Relaxed structures: R-3m Sb2Te3(0001) on P21/c PrCuS2(001)

6 cells of Sb2Te3(0001) on 2 of PrCuS2(001), with [10-10] along [010]; the film is strained by +1.7% and −2.6% in the plane and +0.5% along its normal. The learned potential PET-MAD placed the film on the substrate, for up to three pairs of terminations. DFT then relaxed up to 6 Å on each side of the interface, with the rest of the substrate held and the rest of the film rigid, and the same atoms of each slab alone.

The interface (28 Cu, 28 Pr, 56 S, 36 Sb and 54 Te atoms), relaxed in r2SCAN+rVV10:
202
Lattice="0 7.2203 0 -13.0625 0 0 0 0 67.2" pbc="T T F"
S -10.434 5.125 6.501
S -3.903 5.125 6.501
Pr -11.128 0.252 7.838
Pr -4.597 0.252 7.838
Cu -12.073 4.703 8.042
Cu -5.542 4.703 8.042
S -7.2 6.454 8.104
S -0.669 6.454 8.104
S -12.798 2.618 8.279
S -6.266 2.618 8.279
Pr -8.724 4.123 8.478
Pr -2.193 4.123 8.478
Cu -7.409 1.13 9.593
Cu -0.878 1.13 9.593
S -9.632 1.678 9.751
S -3.101 1.678 9.751
S -10.799 5.592 9.934
S -4.268 5.592 9.934
Cu -13.059 6.055 10.317
Cu -6.528 6.055 10.317
Pr -11.669 3.195 11.236
Pr -5.138 3.195 11.236
S -7.748 4.441 11.466
S -1.216 4.441 11.466
S -6.651 0.831 11.816
S -0.12 0.831 11.816
Pr -9.252 6.864 11.972
Pr -2.721 6.864 11.972
Cu -7.88 2.469 12.932
Cu -1.349 2.469 12.932
S -10.113 1.984 13.317
S -3.582 1.984 13.317
S -11.271 5.236 13.331
S -4.74 5.236 13.331
Cu -6.973 4.751 13.717
Cu -0.441 4.751 13.717
Pr -12.126 0.377 14.668
Pr -5.595 0.377 14.668
S -8.213 6.391 14.853
S -1.682 6.391 14.853
S -7.114 2.781 15.192
S -0.583 2.781 15.192
Pr -9.732 3.987 15.377
Pr -3.201 3.987 15.377
Cu -8.354 1.141 16.329
Cu -1.823 1.141 16.329
S -10.587 1.626 16.714
S -4.056 1.626 16.714
S -11.745 5.594 16.728
S -5.214 5.594 16.728
Cu -7.447 6.079 17.114
Cu -0.915 6.079 17.114
Pr -12.6 3.233 18.065
Pr -6.069 3.233 18.065
S -8.687 4.439 18.25
S -2.156 4.439 18.25
S -7.588 0.829 18.59
S -1.057 0.829 18.59
Pr -10.206 6.843 18.774
Pr -3.675 6.843 18.774
Cu -8.828 2.469 19.726
Cu -2.297 2.469 19.726
S -11.061 1.984 20.111
S -4.53 1.984 20.111
S -12.219 5.236 20.125
S -5.688 5.236 20.125
Cu -7.921 4.751 20.511
Cu -1.389 4.751 20.511
Pr -6.543 0.377 21.462
Pr -0.012 0.377 21.462
S -9.161 6.391 21.647
S -2.63 6.391 21.647
S -8.062 2.781 21.987
S -1.531 2.781 21.987
Pr -10.68 3.987 22.171
Pr -4.149 3.987 22.171
Cu -9.303 1.141 23.123
Cu -2.771 1.141 23.123
S -11.535 1.626 23.509
S -5.004 1.626 23.509
S -12.693 5.594 23.522
S -6.162 5.594 23.522
Cu -8.395 6.079 23.908
Cu -1.864 6.079 23.908
Pr -7.027 3.255 24.85
Pr -0.493 3.259 24.843
S -9.626 4.44 24.995
S -3.096 4.43 24.981
S -2.006 0.825 25.345
S -8.524 0.815 25.353
Pr -11.136 6.811 25.615
Pr -4.611 6.785 25.629
Cu -9.731 2.443 26.5
Cu -3.239 2.426 26.503
S -11.995 2.028 26.85
S -5.508 1.993 26.871
S -6.609 5.24 27.092
S -0.074 5.261 27.061
Cu -8.841 4.721 27.237
Cu -2.296 4.682 27.212
Pr -1.089 0.509 28.148
Pr -7.599 0.477 28.228
S -10.017 6.238 28.494
S -3.468 6.159 28.472
S -9.057 2.834 28.704
S -2.587 2.83 28.711
Cu -4.108 1.031 28.754
Cu -10.682 1.094 28.849
Pr -11.628 3.893 29.035
Pr -5.173 3.791 29.092
S -12.507 1.536 30.119
S -5.825 1.235 30.198
Te -10.133 3.427 32.428
Te -1.346 3.437 32.453
Te -5.688 3.544 32.456
Te -7.976 6.999 32.489
Te -3.459 7.038 32.469
Te -12.208 6.897 32.564
Sb -12.254 2.244 34.135
Sb -7.915 2.208 34.21
Sb -3.487 2.25 34.166
Sb -10.07 5.798 34.216
Sb -1.367 5.826 34.216
Sb -5.688 5.887 34.157
Te -10.036 1.108 36.123
Te -1.381 1.116 36.154
Te -5.737 1.155 36.157
Te -12.252 4.689 36.221
Te -7.837 4.708 36.208
Te -3.568 4.724 36.192
Sb -10.065 3.586 38.17
Sb -5.711 3.586 38.17
Sb -1.357 3.586 38.17
Sb -12.242 7.197 38.17
Sb -7.888 7.197 38.17
Sb -3.534 7.197 38.17
Te -12.243 2.405 39.879
Te -7.889 2.405 39.879
Te -3.535 2.405 39.879
Te -10.066 6.016 39.879
Te -5.712 6.016 39.879
Te -1.358 6.016 39.879
Te -10.066 1.113 42.925
Te -5.712 1.113 42.925
Te -1.357 1.113 42.925
Te -12.243 4.723 42.925
Te -7.889 4.723 42.925
Te -3.534 4.723 42.925
Sb -10.065 3.543 44.633
Sb -5.711 3.543 44.633
Sb -1.357 3.543 44.633
Sb -12.242 7.153 44.633
Sb -7.888 7.153 44.633
Sb -3.534 7.153 44.633
Te -12.242 2.36 46.618
Te -7.888 2.36 46.618
Te -3.534 2.36 46.618
Te -10.066 5.97 46.618
Te -5.711 5.97 46.618
Te -1.357 5.97 46.618
Sb -10.065 1.18 48.6
Sb -5.711 1.18 48.6
Sb -1.357 1.18 48.6
Sb -12.242 4.79 48.6
Sb -7.888 4.79 48.6
Sb -3.534 4.79 48.6
Te -10.066 3.609 50.309
Te -5.712 3.609 50.309
Te -1.358 3.609 50.309
Te -12.243 7.219 50.309
Te -7.889 7.219 50.309
Te -3.535 7.219 50.309
Te -12.243 2.316 53.355
Te -7.889 2.316 53.355
Te -3.534 2.316 53.355
Te -10.066 5.926 53.355
Te -5.712 5.926 53.355
Te -1.357 5.926 53.355
Sb -10.065 1.136 55.063
Sb -5.711 1.136 55.063
Sb -1.357 1.136 55.063
Sb -12.242 4.746 55.063
Sb -7.888 4.746 55.063
Sb -3.534 4.746 55.063
Te -10.065 3.596 57.039
Te -5.711 3.596 57.039
Te -1.356 3.596 57.039
Te -12.242 7.207 57.039
Te -7.888 7.207 57.039
Te -3.534 7.207 57.039
Sb -12.238 2.44 59.02
Sb -7.884 2.44 59.02
Sb -3.53 2.44 59.02
Sb -10.061 6.05 59.02
Sb -5.707 6.05 59.02
Sb -1.353 6.05 59.02
Te -10.06 1.27 60.72
Te -5.706 1.27 60.72
Te -1.352 1.27 60.72
Te -12.237 4.881 60.72
Te -7.883 4.881 60.72
Te -3.529 4.881 60.72

The strained slab of R-3m Sb2Te3(0001) alone (36 Sb and 54 Te atoms), relaxed in r2SCAN+rVV10:
90
Lattice="0 7.2203 0 -13.0625 0 0 0 0 43.2" pbc="T T F"
Te -10.057 3.402 7.495
Te -5.703 3.402 7.495
Te -1.351 3.401 7.494
Te -12.235 7.013 7.496
Te -7.879 7.011 7.495
Te -3.527 7.01 7.493
Sb -12.231 2.239 9.194
Sb -7.877 2.238 9.195
Sb -3.523 2.236 9.194
Sb -10.054 5.847 9.196
Sb -5.699 5.846 9.197
Sb -1.346 5.846 9.195
Te -10.056 1.076 11.181
Te -5.702 1.076 11.181
Te -1.348 1.075 11.181
Te -12.233 4.685 11.181
Te -7.88 4.686 11.181
Te -3.524 4.685 11.181
Sb -10.057 3.539 13.156
Sb -5.703 3.539 13.156
Sb -1.349 3.539 13.156
Sb -12.235 7.149 13.156
Sb -7.88 7.149 13.156
Sb -3.526 7.149 13.156
Te -12.235 2.358 14.865
Te -7.881 2.358 14.865
Te -3.527 2.358 14.865
Te -10.058 5.968 14.865
Te -5.704 5.968 14.865
Te -1.35 5.968 14.865
Te -10.058 1.065 17.912
Te -5.704 1.065 17.912
Te -1.35 1.065 17.912
Te -12.235 4.676 17.912
Te -7.881 4.676 17.912
Te -3.527 4.676 17.912
Sb -10.057 3.495 19.62
Sb -5.703 3.495 19.62
Sb -1.349 3.495 19.62
Sb -12.234 7.106 19.62
Sb -7.88 7.106 19.62
Sb -3.526 7.106 19.62
Te -12.235 2.313 21.604
Te -7.881 2.313 21.604
Te -3.527 2.313 21.604
Te -10.058 5.923 21.604
Te -5.704 5.923 21.604
Te -1.349 5.923 21.604
Sb -10.057 1.132 23.586
Sb -5.703 1.132 23.586
Sb -1.349 1.132 23.586
Sb -12.235 4.742 23.586
Sb -7.88 4.742 23.586
Sb -3.526 4.742 23.586
Te -10.058 3.562 25.295
Te -5.704 3.562 25.295
Te -1.35 3.562 25.295
Te -12.235 7.172 25.295
Te -7.881 7.172 25.295
Te -3.527 7.172 25.295
Te -12.235 2.269 28.341
Te -7.881 2.269 28.341
Te -3.527 2.269 28.341
Te -10.058 5.879 28.341
Te -5.704 5.879 28.341
Te -1.35 5.879 28.341
Sb -10.057 1.089 30.049
Sb -5.703 1.089 30.049
Sb -1.349 1.089 30.049
Sb -12.234 4.699 30.049
Sb -7.88 4.699 30.049
Sb -3.526 4.699 30.049
Te -10.057 3.549 32.026
Te -5.703 3.549 32.026
Te -1.349 3.549 32.026
Te -12.234 7.159 32.026
Te -7.88 7.159 32.026
Te -3.526 7.159 32.026
Sb -12.23 2.393 34.006
Sb -7.876 2.393 34.006
Sb -3.522 2.393 34.006
Sb -10.053 6.003 34.006
Sb -5.699 6.003 34.006
Sb -1.345 6.003 34.006
Te -10.052 1.223 35.707
Te -5.698 1.223 35.707
Te -1.344 1.223 35.707
Te -12.229 4.833 35.707
Te -7.875 4.833 35.707
Te -3.521 4.833 35.707
